Relaxed structures from a DFT study of Ta substituting for Co at the Σ11 (113)[1-10] symmetric tilt grain boundary in fluorite CoSi2

They can include metastable forms and reference structures, such as a clean host or a free molecule. Learned potentials proposed many of the starting structures, and made any amorphous part.

A periodic cell (Co59Si120Ta), relaxed in r2SCAN with the first 26 atoms held:
180
Lattice="9.3966 6.233 0 -5.638 6.233 0 0 0 24.167" pbc="T T T"
Si -1.751 3.025 0.036
Si 1.753 2.995 0.038
Si 3.632 9.229 0.038
Si 0.128 9.258 0.036
Si -3.774 4.719 1.103
Si 3.744 4.719 1.103
Si 0.012 4.784 1.135
Si 1.891 11.017 1.135
Si -1.89 6.442 1.382
Si 5.627 6.442 1.382
Si 0.009 0.153 1.489
Si 1.889 6.386 1.489
Si 1.903 6.186 22.574
Si 3.783 12.419 22.574
Si -1.891 6.326 22.694
Si 5.626 6.326 22.694
Co -0.003 2.228 22.853
Co 1.876 8.461 22.853
Si -3.765 4.527 23.04
Si 3.752 4.527 23.04
Si -0.001 4.692 23.037
Si 1.878 10.925 23.037
Co -3.831 6.83 24.094
Co 3.687 6.83 24.094
Co 0.06 6.886 24.142
Co 7.578 6.886 24.142
Co -1.873 4.11 2.027
Co 5.644 4.111 2.029
Co 1.87 4.046 2.051
Co 3.749 10.279 2.052
Si 1.883 1.768 2.284
Si 0.001 8.033 2.282
Si 3.764 8.001 2.284
Si 7.517 8.034 2.28
Si -0.012 3.492 3.283
Si 3.769 3.494 3.271
Si 1.866 9.728 3.286
Si 5.649 9.724 3.268
Co -1.874 7.449 3.448
Co 5.645 7.446 3.448
Co -0.002 1.217 3.478
Co 1.878 7.451 3.479
Si -1.876 5.207 4.042
Si 1.879 5.199 4.039
Si 5.641 5.205 4.049
Si 3.759 11.432 4.04
Si -3.751 6.888 4.717
Si -0.006 6.899 4.74
Si 3.767 6.886 4.716
Si 7.514 6.899 4.74
Co -3.755 4.637 5.237
Co -0.001 4.641 5.244
Co 3.76 4.638 5.243
Co 1.88 10.877 5.255
Si 0.001 2.337 5.544
Si -1.873 8.565 5.537
Si 1.877 8.571 5.546
Si 5.651 8.563 5.539
Si -1.879 4.071 6.424
Si 1.878 4.069 6.415
Si 5.635 4.071 6.433
Si 3.765 10.301 6.414
Co 1.884 1.76 6.72
Co 3.764 7.991 6.714
Co -0.003 8.013 6.753
Co 7.524 8.009 6.759
Si -3.761 5.748 7.227
Si 3.748 5.748 7.237
Si 0.009 5.754 7.225
Si 7.531 5.753 7.24
Si 0.009 1.206 7.947
Si -1.877 7.44 7.946
Si 1.881 7.435 7.929
Si 5.639 7.437 7.946
Co -1.874 5.203 8.475
Co 1.866 5.193 8.483
Co 5.637 5.198 8.482
Co 3.771 11.425 8.49
Si -1.867 2.912 8.728
Si 1.882 2.87 8.66
Si -0.006 9.134 8.747
Si 3.78 9.104 8.651
Si 1.824 10.855 9.628
Si -3.668 4.629 9.664
Si -0.078 4.634 9.653
Si 3.828 4.615 9.663
Co 0.048 2.337 10.003
Co -1.905 8.516 10.005
Co 1.923 8.554 9.965
Co 5.633 8.557 9.995
Si -0.042 0.07 10.482
Si 1.846 6.321 10.489
Si -1.855 6.192 10.555
Si 5.663 6.176 10.56
Co 1.87 4.041 10.716
Co 3.783 10.261 10.733
Si 3.783 7.794 10.909
Si 1.883 1.532 10.965
Si 0.017 8.01 11.046
Si 7.528 7.972 10.951
Co 0.041 5.66 11.942
Co -3.813 5.623 12.045
Co 3.678 5.727 11.969
Co 7.575 5.707 11.966
Si 3.334 3.195 12.129
Si 0.129 3.281 12.116
Si 2.18 9.468 12.074
Si 5.533 9.489 12.105
Ta 5.555 3.813 12.998
Si 3.732 7.737 13.206
Si 7.589 7.807 13.182
Si 2.067 1.452 13.302
Si -1.884 5.917 13.436
Si -0.138 7.537 13.351
Si 1.854 6.109 13.545
Si 5.681 6.248 13.524
Si 3.773 12.344 13.55
Co 0.091 2.175 14.132
Co 1.869 8.416 14.143
Co 5.646 8.409 14.121
Si -3.77 4.448 14.402
Si -0.004 4.43 14.411
Si 3.668 4.525 14.451
Si 1.962 10.695 14.483
Si 1.911 2.718 15.408
Si -1.852 2.764 15.371
Si -0.004 8.931 15.409
Si 3.768 8.99 15.387
Co 5.621 5.005 15.53
Co -1.882 5.061 15.542
Co 1.88 4.991 15.57
Co 3.78 11.283 15.583
Si -1.897 7.277 16.13
Si 1.889 7.262 16.142
Si 5.638 7.271 16.145
Si 0.004 1.057 16.153
Si 0.001 5.577 16.832
Si 7.509 5.599 16.826
Si -3.75 5.579 16.861
Si 3.77 5.592 16.861
Co -0.018 7.84 17.322
Co 3.758 7.84 17.342
Co 7.512 7.847 17.33
Co 1.891 1.609 17.356
Si -1.89 3.92 17.648
Si 1.871 3.916 17.677
Si 5.635 3.926 17.66
Si 3.771 10.145 17.659
Si -0.002 2.187 18.522
Si 1.873 8.419 18.517
Si 5.639 8.416 18.533
Si -1.877 8.409 18.552
Co -0.007 4.496 18.827
Co 1.878 10.732 18.816
Co -3.757 4.479 18.866
Co 3.76 4.481 18.861
Si -3.762 6.736 19.347
Si -0.001 6.739 19.335
Si 3.751 6.742 19.344
Si 7.524 6.744 19.34
Si 1.872 5.055 20.046
Si 3.751 11.287 20.044
Si -1.873 5.051 20.056
Si 5.645 5.054 20.052
Co 0.004 1.069 20.591
Co -1.876 7.29 20.602
Co 1.87 7.305 20.585
Co 5.64 7.288 20.593
Si 3.764 3.346 20.834
Si -0.01 3.382 20.769
Si 1.872 9.618 20.764
Si 5.642 9.577 20.833
Si 1.951 1.624 21.77
Si -0.079 7.877 21.79
Si 3.827 7.857 21.762
Si 7.44 7.876 21.782
Co 1.85 3.908 22.084
Co -1.855 3.954 22.103
Co 5.663 3.958 22.099
Co 3.729 10.14 22.085

A periodic cell (Co59Si120Ta), relaxed in r2SCAN with the first 26 atoms held:
180
Lattice="9.3966 6.233 0 -5.638 6.233 0 0 0 24.167" pbc="T T T"
Si -1.751 3.025 0.036
Si 1.753 2.995 0.038
Si 3.632 9.229 0.038
Si 0.128 9.258 0.036
Si -3.774 4.719 1.103
Si 3.744 4.719 1.103
Si 0.012 4.784 1.135
Si 1.891 11.017 1.135
Si -1.89 6.442 1.382
Si 5.627 6.442 1.382
Si 0.009 0.153 1.489
Si 1.889 6.386 1.489
Si 1.903 6.186 22.574
Si 3.783 12.419 22.574
Si -1.891 6.326 22.694
Si 5.626 6.326 22.694
Co -0.003 2.228 22.853
Co 1.876 8.461 22.853
Si -3.765 4.527 23.04
Si 3.752 4.527 23.04
Si -0.001 4.692 23.037
Si 1.878 10.925 23.037
Co -3.831 6.83 24.094
Co 3.687 6.83 24.094
Co 0.06 6.886 24.142
Co 7.578 6.886 24.142
Co -1.873 4.11 2.024
Co 5.644 4.112 2.028
Co 3.749 10.28 2.05
Co 1.87 4.048 2.05
Si 1.882 1.77 2.28
Si -0.001 8.034 2.277
Si 3.763 8.002 2.281
Si 7.516 8.035 2.277
Si -0.014 3.496 3.279
Si 3.768 3.498 3.267
Si 1.867 9.731 3.281
Si 5.649 9.727 3.264
Co 5.644 7.45 3.443
Co -1.875 7.453 3.444
Co -0.003 1.222 3.473
Co 1.877 7.456 3.474
Si -1.876 5.213 4.034
Si 1.876 5.205 4.034
Si 5.64 5.211 4.043
Si 3.759 11.438 4.034
Si -3.753 6.894 4.71
Si -0.006 6.906 4.731
Si 3.766 6.894 4.708
Si 7.512 6.907 4.734
Co -3.752 4.644 5.228
Co 3.757 4.647 5.235
Co -0.005 4.651 5.238
Co 1.88 10.886 5.244
Si -0.005 2.347 5.535
Si -1.875 8.575 5.529
Si 1.875 8.581 5.538
Si 5.647 8.571 5.53
Si -1.881 4.087 6.42
Si 1.875 4.08 6.407
Si 5.635 4.08 6.415
Si 3.766 10.309 6.4
Co 1.881 1.774 6.704
Co -0.004 8.023 6.744
Co 3.761 8.001 6.702
Co 7.518 8.024 6.749
Si -3.756 5.765 7.211
Si 0.003 5.767 7.216
Si 3.742 5.761 7.225
Si 7.53 5.767 7.226
Si 0.006 1.226 7.93
Si -1.883 7.456 7.926
Si 1.881 7.451 7.923
Si 5.633 7.452 7.937
Co -1.875 5.228 8.476
Co 1.858 5.208 8.472
Co 5.632 5.209 8.457
Co 3.779 11.442 8.46
Si 1.883 2.889 8.646
Si 3.773 9.126 8.636
Si -1.875 2.935 8.714
Si -0.016 9.153 8.73
Si 3.819 4.636 9.64
Si 1.827 10.891 9.61
Si -3.662 4.654 9.665
Si -0.079 4.664 9.652
Co 1.919 8.595 9.948
Co 0.038 2.381 9.978
Co -1.926 8.513 9.985
Co 5.62 8.581 9.978
Si -0.032 0.104 10.42
Si 5.661 6.22 10.509
Si 1.831 6.35 10.454
Si -1.849 6.196 10.589
Co 1.866 4.056 10.723
Co 3.791 10.291 10.721
Si 1.868 1.549 10.932
Si 3.769 7.828 10.891
Si 7.526 8.012 10.925
Si 0.009 8.119 11.027
Co 7.616 5.766 11.833
Co 3.666 5.731 11.854
Co 0.07 5.653 11.973
Si 3.425 3.231 12.084
Si 0.133 3.275 12.114
Co -3.808 5.591 12.072
Si 2.201 9.508 12.068
Si 5.544 9.475 12.106
Ta 5.627 3.859 13.089
Si 1.87 1.442 13.216
Si 3.703 7.714 13.196
Si 7.574 7.813 13.158
Si 5.672 6.245 13.325
Si 0.019 7.529 13.272
Si -1.896 5.983 13.464
Si 3.734 12.333 13.546
Si 1.926 6.056 13.557
Co 0.028 2.208 14.139
Co -1.887 8.32 14.149
Co 5.624 8.317 14.13
Co 1.882 8.442 14.177
Si -3.772 4.423 14.4
Si 0.014 4.456 14.424
Si 1.886 10.71 14.585
Si 3.783 4.372 14.657
Si 1.886 2.724 15.395
Si -1.876 2.752 15.364
Si -0.02 8.905 15.441
Si 3.773 8.986 15.384
Co -1.887 5.012 15.555
Co 1.923 5.028 15.595
Co 3.748 11.28 15.583
Si 0.012 1.063 16.146
Si -1.899 7.236 16.167
Si 1.895 7.268 16.161
Si 5.646 7.286 16.172
Si -3.756 5.584 16.849
Si -0.002 5.579 16.83
Si 7.494 5.611 16.849
Si 3.788 5.588 16.895
Co 3.783 7.825 17.348
Co 7.511 7.838 17.337
Co 1.879 1.605 17.365
Co 0.003 7.831 17.365
Si -1.889 3.906 17.654
Si 1.868 3.903 17.676
Si 5.622 3.881 17.681
Si 3.779 10.134 17.664
Si -0.005 2.182 18.526
Si 1.897 8.401 18.535
Si 5.646 8.43 18.547
Si -1.883 8.393 18.556
Co -0.009 4.489 18.827
Co 1.866 10.721 18.795
Co -3.76 4.483 18.865
Co 3.768 4.472 18.861
Si -3.763 6.736 19.356
Si 0.001 6.729 19.355
Si 3.751 6.737 19.362
Si 7.524 6.739 19.352
Si 1.875 5.049 20.046
Si 3.744 11.283 20.04
Si -1.876 5.053 20.054
Si 5.649 5.053 20.073
Co -0.006 1.063 20.597
Co -1.875 7.289 20.609
Co 1.878 7.297 20.596
Co 5.64 7.29 20.599
Si 3.767 3.341 20.837
Si -0.011 3.379 20.771
Si 1.869 9.616 20.761
Si 5.644 9.578 20.836
Si 1.948 1.62 21.77
Si -0.077 7.872 21.798
Si 3.829 7.858 21.771
Si 7.437 7.878 21.789
Co 1.851 3.905 22.082
Co -1.855 3.957 22.102
Co 5.664 3.954 22.104
Co 3.726 10.144 22.078

A periodic cell (Co59Si120Ta), relaxed in r2SCAN with the first 26 atoms held:
180
Lattice="9.3966 6.233 0 -5.638 6.233 0 0 0 24.167" pbc="T T T"
Si -1.751 3.025 0.036
Si 1.753 2.995 0.038
Si 3.632 9.229 0.038
Si 0.128 9.258 0.036
Si -3.774 4.719 1.103
Si 3.744 4.719 1.103
Si 0.012 4.784 1.135
Si 1.891 11.017 1.135
Si -1.89 6.442 1.382
Si 5.627 6.442 1.382
Si 0.009 0.153 1.489
Si 1.889 6.386 1.489
Si 1.903 6.186 22.574
Si 3.783 12.419 22.574
Si -1.891 6.326 22.694
Si 5.626 6.326 22.694
Co -0.003 2.228 22.853
Co 1.876 8.461 22.853
Si -3.765 4.527 23.04
Si 3.752 4.527 23.04
Si -0.001 4.692 23.037
Si 1.878 10.925 23.037
Co -3.831 6.83 24.094
Co 3.687 6.83 24.094
Co 0.06 6.886 24.142
Co 7.578 6.886 24.142
Co 1.869 4.041 2.046
Co -1.875 4.106 2.023
Co 5.645 4.107 2.026
Co 3.749 10.277 2.05
Si 1.882 1.767 2.286
Si 0 8.031 2.28
Si 3.759 8 2.285
Si 7.51 8.03 2.283
Si -0.016 3.483 3.276
Si 3.766 3.486 3.263
Si 1.868 9.724 3.282
Si 5.646 9.722 3.268
Co -1.873 7.443 3.447
Co -0.008 1.21 3.473
Co 1.876 7.446 3.479
Co 5.634 7.443 3.46
Si -1.888 5.2 4.037
Si 1.877 5.187 4.031
Si 5.64 5.2 4.039
Si 3.753 11.425 4.038
Si -3.758 6.878 4.705
Si -0.007 6.884 4.731
Si 3.759 6.88 4.723
Si 7.509 6.892 4.734
Co -3.76 4.631 5.237
Co -0.017 4.629 5.231
Co 3.762 4.622 5.23
Co 1.874 10.868 5.253
Si -0.017 2.325 5.541
Si -1.876 8.549 5.531
Si 1.881 8.558 5.53
Si 5.635 8.56 5.543
Si 1.864 4.044 6.385
Si -1.888 4.052 6.423
Si 5.631 4.064 6.415
Si 3.765 10.293 6.407
Co 1.871 1.741 6.707
Co 3.754 7.979 6.749
Co 0.008 7.99 6.755
Co 7.504 7.988 6.763
Si -3.771 5.731 7.233
Si -0.024 5.72 7.205
Si 3.775 5.726 7.196
Si 7.512 5.745 7.223
Si -0.001 1.192 7.933
Si -1.909 7.403 7.922
Si 1.884 7.414 7.911
Si 5.634 7.409 7.949
Co 1.873 5.187 8.43
Co 5.643 5.143 8.538
Co -1.895 5.176 8.5
Co 3.755 11.407 8.502
Si 1.869 2.844 8.653
Si -1.903 2.896 8.725
Si -0.016 9.055 8.688
Si 3.763 9.112 8.665
Si 3.73 4.477 9.47
Si -0.075 4.587 9.608
Si 1.903 11.001 9.632
Si -3.699 4.621 9.692
Co 0.024 2.34 9.981
Co -1.917 8.458 9.97
Co 5.566 8.545 10.002
Si 1.921 6.326 10.374
Si -0.003 0.085 10.508
Si -1.894 6.102 10.646
Si 5.617 6.36 10.555
Co 1.85 4.083 10.737
Si 0.049 7.618 10.776
Co 3.728 10.209 10.758
Si 3.609 7.84 10.911
Si 1.875 1.576 10.953
Si 7.52 7.994 10.955
Ta 5.684 3.901 11.112
Si 0.123 3.282 12.125
Co -3.818 5.615 12.054
Co 7.632 5.75 12.062
Si 5.546 9.505 12.118
Si 3.468 3.275 12.181
Co 0.029 5.67 12.166
Co 3.734 5.609 12.276
Si 2.178 9.602 12.315
Si 0.045 7.904 13.09
Si 1.866 1.473 13.23
Si 3.747 7.704 13.228
Si 7.537 7.812 13.194
Si -1.852 6.088 13.506
Si 5.67 6.069 13.552
Si 3.752 12.364 13.614
Si 1.856 6.142 13.651
Co -1.88 8.388 14.121
Co 5.626 8.423 14.111
Co 0.02 2.233 14.152
Co 1.904 8.453 14.207
Si -3.751 4.493 14.383
Si 0.007 4.52 14.391
Si 3.745 4.481 14.447
Si 1.903 10.737 14.503
Si -1.883 2.787 15.371
Si 1.892 2.786 15.394
Si -0.016 9.006 15.375
Si 3.795 9.014 15.412
Co -1.882 5.062 15.561
Co 1.873 5.053 15.637
Co 5.643 5.06 15.599
Co 3.787 11.302 15.614
Si -1.869 7.303 16.147
Si 5.638 7.309 16.142
Si 0.012 1.087 16.15
Si 1.881 7.299 16.17
Si -0.014 5.617 16.838
Si -3.738 5.61 16.864
Si 3.768 5.609 16.865
Si 7.527 5.629 16.853
Co 7.521 7.877 17.342
Co 1.894 1.631 17.358
Co -0.004 7.869 17.358
Co 3.77 7.864 17.37
Si -1.883 3.945 17.65
Si 1.884 3.928 17.675
Si 5.636 3.935 17.663
Si 3.776 10.17 17.669
Si 0.006 2.204 18.526
Si -1.874 8.432 18.545
Si 1.881 8.435 18.53
Si 5.651 8.43 18.542
Co -0.004 4.508 18.833
Co 1.887 10.742 18.832
Co -3.749 4.493 18.875
Co 3.764 4.493 18.874
Si -3.763 6.749 19.346
Si 0.008 6.751 19.345
Si 7.527 6.755 19.338
Si 3.755 6.748 19.352
Si 1.874 5.061 20.049
Si -1.87 5.063 20.059
Si 5.65 5.061 20.053
Si 3.76 11.294 20.052
Co 0.002 1.074 20.594
Co -1.876 7.297 20.6
Co 1.88 7.306 20.598
Co 5.645 7.295 20.598
Si -0.008 3.388 20.77
Si 3.766 3.351 20.837
Si 1.874 9.622 20.771
Si 5.646 9.583 20.837
Si 1.951 1.626 21.772
Si -0.079 7.88 21.791
Si 3.833 7.858 21.772
Si 7.44 7.88 21.791
Co 1.85 3.909 22.086
Co -1.854 3.96 22.103
Co 5.663 3.961 22.101
Co 3.73 10.141 22.087

A slab (Co59Si120Ta, net moment 0.6 μB), relaxed in r2SCAN with the first 26 atoms held:
180
Lattice="9.3966 6.233 0 -5.638 6.233 0 0 0 36.9" pbc="T T F"
Si 1.898 6.158 16.86
Si 3.777 12.391 16.86
Si -1.894 6.297 16.988
Si 5.623 6.297 16.988
Co -0.006 2.196 17.152
Co 1.874 8.429 17.152
Si -3.769 4.502 17.34
Si 3.748 4.502 17.34
Si -0.004 4.662 17.339
Si 1.875 10.895 17.339
Co -3.834 6.801 18.39
Co 3.683 6.801 18.39
Co 0.057 6.857 18.439
Co 7.574 6.857 18.439
Si -1.757 2.994 18.504
Si 1.75 2.966 18.503
Si 0.123 9.226 18.504
Si 3.63 9.199 18.503
Si -3.775 4.689 19.567
Si 3.742 4.689 19.567
Si 0.009 4.753 19.599
Si 1.889 10.986 19.599
Si -1.894 6.41 19.857
Si 5.624 6.41 19.857
Si 0.006 0.122 19.954
Si 1.886 6.355 19.954
Si -0.045 3.308 6.502
Si 1.834 9.54 6.503
Co 0.043 5.592 6.836
Co 7.56 5.592 6.836
Si 0.108 7.9 7.226
Si 7.625 7.9 7.226
Si 1.734 1.738 7.259
Si 3.613 7.97 7.259
Si -1.783 6.137 7.973
Si 5.734 6.137 7.972
Si -5.604 6.227 7.971
Si 1.913 6.227 7.971
Co -1.922 8.365 8.243
Co 5.596 8.365 8.243
Co -0.018 2.237 8.614
Co 1.861 8.47 8.615
Si -3.781 4.382 8.699
Si 3.736 4.382 8.699
Si 0.026 4.477 8.771
Si 1.906 10.71 8.771
Si -1.976 2.722 9.588
Si 1.93 2.734 9.624
Si -0.096 8.955 9.588
Si 3.81 8.967 9.623
Co -1.923 5.003 9.905
Co 1.917 5.003 9.946
Co 5.595 5.003 9.905
Co 3.797 11.236 9.946
Si -1.897 7.275 10.334
Si 5.621 7.275 10.335
Si -0.006 0.996 10.456
Si 1.873 7.228 10.457
Si -0.017 5.571 11.121
Si 7.501 5.571 11.12
Si -3.75 5.571 11.176
Si 3.768 5.572 11.176
Co 1.9 1.592 11.616
Co -0.039 7.818 11.599
Co 3.779 7.826 11.616
Co 7.478 7.818 11.599
Si -1.896 3.873 11.955
Si 1.89 3.88 11.966
Si 5.622 3.873 11.955
Si 3.769 10.113 11.966
Si -0.014 2.16 12.794
Si -1.883 8.397 12.834
Si 1.866 8.393 12.794
Si 5.634 8.396 12.834
Co -0.008 4.466 13.11
Co 1.871 10.699 13.11
Co -3.758 4.452 13.177
Co 3.759 4.452 13.177
Si -3.767 6.714 13.621
Si 0 6.715 13.613
Si 3.751 6.714 13.621
Si 7.517 6.715 13.613
Si -1.875 5.024 14.346
Si 1.865 5.026 14.338
Si 5.642 5.024 14.346
Si 3.744 11.259 14.338
Co -0.007 1.048 14.875
Co -1.88 7.261 14.885
Co 1.873 7.281 14.874
Co 5.638 7.261 14.885
Si 3.762 3.315 15.136
Si -0.011 3.357 15.059
Si 5.642 9.547 15.136
Si 1.869 9.59 15.059
Si 1.946 1.595 16.058
Si 3.825 7.828 16.057
Si -0.081 7.85 16.075
Si 7.436 7.85 16.076
Co -1.856 3.929 16.4
Co 1.845 3.88 16.38
Co 5.661 3.929 16.4
Co 3.725 10.113 16.381
Co 1.869 4.016 20.52
Co -1.873 4.082 20.502
Co 5.638 4.077 20.5
Co 3.747 10.246 20.514
Si 1.883 1.738 20.761
Si -0.01 7.999 20.759
Si 3.756 7.97 20.759
Si 7.517 8.001 20.757
Si 1.865 9.679 21.738
Si 5.644 9.685 21.731
Si -0.009 3.463 21.759
Si 3.761 3.463 21.756
Co 0.003 1.185 21.948
Co -1.882 7.415 21.937
Co 1.871 7.409 21.949
Co 5.638 7.409 21.924
Si -1.875 5.174 22.528
Si 1.878 5.16 22.516
Si 5.621 5.166 22.523
Si 3.758 11.403 22.5
Si 3.759 6.841 23.186
Si -3.756 6.861 23.231
Si -0.008 6.863 23.23
Si 7.515 6.857 23.208
Co -3.763 4.59 23.7
Co 0.015 4.608 23.732
Co 3.742 4.596 23.743
Co 1.875 10.831 23.689
Si 0.005 2.302 24.011
Si -1.888 8.523 24.04
Si 1.86 8.532 24.016
Si 5.629 8.519 24.014
Si -1.879 4.02 24.868
Si 5.644 4.022 24.888
Si 3.748 10.237 24.854
Si 1.875 4.043 24.957
Co 3.721 7.921 25.197
Co 7.54 7.976 25.215
Co 1.854 1.741 25.257
Co 0.006 7.968 25.253
Si -3.76 5.719 25.674
Si 0.061 5.724 25.719
Si 3.722 5.697 25.745
Si 7.539 5.724 25.666
Si 5.643 7.397 26.378
Si -0.03 1.167 26.498
Si -1.883 7.429 26.462
Si 1.868 7.393 26.506
Co -1.83 5.176 26.866
Co 5.685 5.175 26.893
Co 3.742 11.37 26.895
Co 1.856 5.127 27.094
Si 3.722 9.075 27.116
Si 1.815 2.777 27.218
Si -1.864 2.854 27.219
Si -0.003 9.11 27.242
Si -3.69 4.576 27.948
Si 3.911 4.65 28.087
Si 1.838 10.811 28.113
Si -0.174 4.556 28.185
Co 5.58 8.587 28.274
Co -1.932 8.571 28.461
Co 1.905 8.586 28.487
Co -0.075 2.255 28.608
Si 0.027 0.028 28.905
Si -1.898 6.296 28.92
Si 5.7 6.32 28.94
Si 1.881 6.453 29.158
Co 3.804 10.193 29.177
Ta 1.87 3.961 29.515
Si 7.366 7.986 29.567
Si -0.021 8.082 29.555
Si 3.826 7.951 29.685
Si 1.877 1.512 29.847
Co -3.76 5.553 29.94
Co 3.873 5.731 30.067
Si 5.764 9.617 30.421
Si 4.215 3.547 30.512

A slab (Co59Si120Ta, net moment 1.2 μB), relaxed in r2SCAN with the first 26 atoms held:
180
Lattice="9.3966 6.233 0 -5.638 6.233 0 0 0 36.9" pbc="T T F"
Si 1.898 6.158 16.86
Si 3.777 12.391 16.86
Si -1.894 6.297 16.988
Si 5.623 6.297 16.988
Co -0.006 2.196 17.152
Co 1.874 8.429 17.152
Si -3.769 4.502 17.34
Si 3.748 4.502 17.34
Si -0.004 4.662 17.339
Si 1.875 10.895 17.339
Co -3.834 6.801 18.39
Co 3.683 6.801 18.39
Co 0.057 6.857 18.439
Co 7.574 6.857 18.439
Si -1.757 2.994 18.504
Si 1.75 2.966 18.503
Si 0.123 9.226 18.504
Si 3.63 9.199 18.503
Si -3.775 4.689 19.567
Si 3.742 4.689 19.567
Si 0.009 4.753 19.599
Si 1.889 10.986 19.599
Si -1.894 6.41 19.857
Si 5.624 6.41 19.857
Si 0.006 0.122 19.954
Si 1.886 6.355 19.954
Si 1.962 9.001 6.095
Si -0.019 3.152 6.542
Co 0.038 5.394 6.844
Si -0.013 7.571 7.006
Si 1.698 1.629 7.318
Ta 5.677 3.822 7.289
Si 3.632 7.775 7.258
Si 7.669 7.903 7.328
Si 5.645 6.255 7.688
Si -1.84 6.066 7.947
Si 1.88 6.155 7.944
Si -0.013 0.087 8.052
Co -1.892 8.346 8.212
Co 5.595 8.362 8.288
Co 1.811 8.463 8.429
Si -3.741 4.369 8.721
Si 3.632 4.397 8.685
Co -0.021 2.262 8.787
Si 0.007 4.462 8.828
Si 1.961 10.71 8.793
Si -2.019 2.747 9.635
Si 1.978 2.728 9.634
Si -0.074 8.91 9.647
Si 3.747 8.941 9.578
Co 5.595 5.014 9.801
Co 3.782 11.216 9.898
Co -1.91 5.016 9.965
Co 1.917 5.027 9.956
Si -1.894 7.269 10.336
Si 5.614 7.262 10.337
Si 1.869 7.287 10.387
Si 0.009 0.936 10.538
Si 7.467 5.564 11.105
Si -3.768 5.558 11.178
Si 0 5.582 11.153
Si 3.793 5.578 11.159
Co 1.906 1.593 11.628
Co -0.028 7.835 11.597
Co 3.767 7.825 11.591
Co 7.482 7.809 11.609
Si 5.627 3.902 11.912
Si 3.766 10.107 11.948
Si -1.893 3.866 11.991
Si 1.89 3.883 11.978
Si -0.009 2.162 12.815
Si -1.876 8.398 12.838
Si 1.874 8.394 12.789
Si 5.623 8.393 12.819
Co -0.002 4.461 13.13
Co 1.87 10.707 13.099
Co -3.768 4.45 13.179
Co 3.772 4.462 13.161
Si -3.76 6.711 13.63
Si 0 6.718 13.603
Si 3.747 6.723 13.607
Si 7.516 6.715 13.629
Si 1.877 5.03 14.335
Si 5.646 5.024 14.345
Si 3.738 11.256 14.34
Si -1.876 5.027 14.351
Co -0.003 1.042 14.878
Co -1.876 7.263 14.888
Co 1.87 7.281 14.872
Co 5.633 7.261 14.88
Si 3.768 3.319 15.129
Si -0.012 3.352 15.071
Si 5.637 9.546 15.136
Si 1.869 9.592 15.05
Si 1.949 1.595 16.062
Si 3.821 7.828 16.053
Si 7.433 7.85 16.075
Si -0.081 7.85 16.079
Co -1.858 3.928 16.4
Co 1.848 3.88 16.377
Co 5.662 3.929 16.399
Co 3.723 10.111 16.381
Co 1.869 4.015 20.517
Co -1.876 4.078 20.499
Co 5.64 4.079 20.498
Co 3.748 10.249 20.518
Si 1.879 1.738 20.76
Si -0.006 8 20.758
Si 3.759 7.971 20.759
Si 7.512 8 20.757
Si -0.013 3.453 21.745
Si 3.764 3.459 21.744
Si 1.866 9.687 21.745
Si 5.643 9.692 21.744
Co -0.004 1.18 21.95
Co -1.881 7.415 21.931
Co 1.876 7.414 21.949
Co 5.636 7.415 21.93
Si -1.887 5.171 22.52
Si 1.877 5.164 22.509
Si 5.63 5.171 22.52
Si 3.756 11.397 22.509
Si -3.757 6.849 23.203
Si 3.76 6.848 23.203
Si -0.006 6.861 23.22
Si 7.511 6.861 23.221
Co -3.765 4.593 23.724
Co -0.001 4.601 23.704
Co 3.753 4.593 23.724
Co 1.878 10.834 23.704
Si -0.01 2.301 24.013
Si -1.891 8.521 24.029
Si 1.87 8.535 24.013
Si 5.626 8.521 24.029
Si -1.874 4.027 24.89
Si 1.869 4.009 24.887
Si 5.643 4.027 24.89
Si 3.748 10.242 24.886
Co 1.844 1.705 25.224
Co 3.723 7.938 25.224
Co 0.012 7.976 25.238
Co 7.529 7.976 25.238
Si -3.77 5.705 25.711
Si 0.033 5.728 25.675
Si 3.748 5.705 25.711
Si 7.551 5.729 25.675
Si -1.885 7.408 26.418
Si 5.632 7.408 26.418
Si -0.024 1.167 26.505
Si 1.856 7.4 26.505
Co 1.842 5.126 26.946
Co -1.815 5.177 26.904
Co 5.703 5.177 26.904
Co 3.722 11.359 26.946
Si 1.809 2.824 27.175
Si -1.875 2.875 27.232
Si 0.004 9.108 27.231
Si 3.688 9.057 27.175
Si -3.681 4.613 28.012
Si 3.837 4.613 28.012
Si -0.067 4.551 28.166
Si 1.812 10.784 28.166
Co -1.944 8.6 28.337
Co 5.573 8.6 28.337
Co -0.042 2.299 28.575
Co 1.837 8.532 28.575
Si 0.011 0.061 28.933
Si -1.861 6.331 28.938
Si 1.89 6.294 28.932
Si 5.656 6.331 28.938
Co 1.913 3.968 29.229
Co 3.792 10.201 29.229
Si 1.911 1.695 29.65
Si 3.791 7.928 29.65
Si -0.123 8.047 29.569
Si 7.393 8.047 29.569
Co -3.761 5.688 29.964
Co 3.756 5.688 29.964
Si 3.923 3.506 30.415
Si 5.802 9.738 30.415
